Relaxed crystal structures

Hf2AlB (P63/mmc), relaxed in r2SCAN:
{"group": "P6_3/mmc", "cell": {"a": 3.359, "c": 14.652}, "sites": [["Hf", "4f", "1/3", "2/3", 0.5886], ["Al", "2c", "1/3", "2/3", 0.25], ["B", "2a", 0, 0, 0]]}

HfSi (Fm-3m), relaxed in r2SCAN:
{"group": "Fm-3m", "cell": {"a": 5.345}, "sites": [["Hf", "4a", 0, 0, 0], ["Si", "4b", 0.5, 0.5, 0.5]]}

HfP (Fm-3m), relaxed in r2SCAN:
{"group": "Fm-3m", "cell": {"a": 5.224}, "sites": [["Hf", "4a", 0, 0, 0], ["P", "4b", 0.5, 0.5, 0.5]]}
